Relaxed crystal structures

Sc4FeSe (Pnma), relaxed in r2SCAN:
{"group": "Pnma", "cell": {"a": 7.133, "b": 3.905, "c": 17.566}, "sites": [["Sc", "4c", 0.0056, 0.25, 0.0677], ["Sc", "4c", 0.0638, 0.25, 0.7862], ["Sc", "4c", 0.1114, 0.25, 0.3538], ["Sc", "4c", 0.1427, 0.25, 0.5407], ["Fe", "4c", 0.2486, 0.25, 0.9366], ["Se", "4c", 0.2357, 0.25, 0.1991]]}

ScFeCo (Imma), relaxed in r2SCAN:
{"group": "Imma", "cell": {"a": 4.997, "b": 5.027, "c": 6.814}, "sites": [["Sc", "4e", 0, 0.25, 0.3787], ["Fe", "4a", 0, 0, 0], ["Co", "4d", 0.25, 0.25, 0.75]]}

Sc2Fe3Rh (R-3m), relaxed in r2SCAN:
{"group": "R-3m", "cell": {"a": 5.007, "c": 12.666}, "sites": [["Sc", "6c", 0, 0, 0.3756], ["Rh", "3a", 0, 0, 0], ["Fe", "9d", 0.5, 0, 0.5]]}

ScFe3Co2 (P6/mmm), relaxed in r2SCAN:
{"group": "P6/mmm", "cell": {"a": 4.895, "c": 3.947}, "sites": [["Sc", "1a", 0, 0, 0], ["Co", "2c", "1/3", "2/3", 0], ["Fe", "3g", 0.5, 0, 0.5]]}

Fe3Se4 (C2/m), relaxed in r2SCAN:
{"group": "I2/m", "cell": {"a": 7.17, "b": 3.446, "c": 11.828, "beta": 80.06}, "sites": [["Fe", "2a", 0, 0, 0], ["Fe", "4i", 0.9165, 0, 0.227], ["Se", "4i", 0.3666, 0, 0.3765], ["Se", "4i", 0.3505, 0, 0.8773]]}

ScFe4Si2 (Pnnm), relaxed in r2SCAN:
{"group": "Pnnm", "cell": {"a": 6.451, "b": 7.337, "c": 3.899}, "sites": [["Sc", "2a", 0, 0, 0], ["Fe", "4g", 0.1512, 0.3887, 0], ["Fe", "4g", 0.423, 0.151, 0], ["Si", "4g", 0.2641, 0.6971, 0]]}

ScFe4Si2 (Pnnm), no spin, relaxed in r2SCAN:
{"group": "Pnnm", "cell": {"a": 6.699, "b": 6.989, "c": 3.656}, "sites": [["Sc", "2a", 0, 0, 0], ["Fe", "4g", 0.1476, 0.4055, 0], ["Fe", "4g", 0.4251, 0.1491, 0], ["Si", "4g", 0.272, 0.707, 0]]}

Sc2Fe3Co (P4332), relaxed in r2SCAN:
{"group": "P4_332", "cell": {"a": 7.028}, "sites": [["Sc", "8c", -0.0006, -0.0006, -0.0006], ["Co", "4b", 0.625, 0.625, 0.625], ["Fe", "12d", 0.125, 0.3731, 0.8769]]}

Sc2Fe3Co (P63/mmc), relaxed in r2SCAN:
{"group": "P6_3/mmc", "cell": {"a": 4.997, "c": 8.067}, "sites": [["Sc", "4f", "1/3", "2/3", 0.062], ["Co", "2a", 0, 0, 0], ["Fe", "6h", 0.8329, 0.6658, 0.25]]}
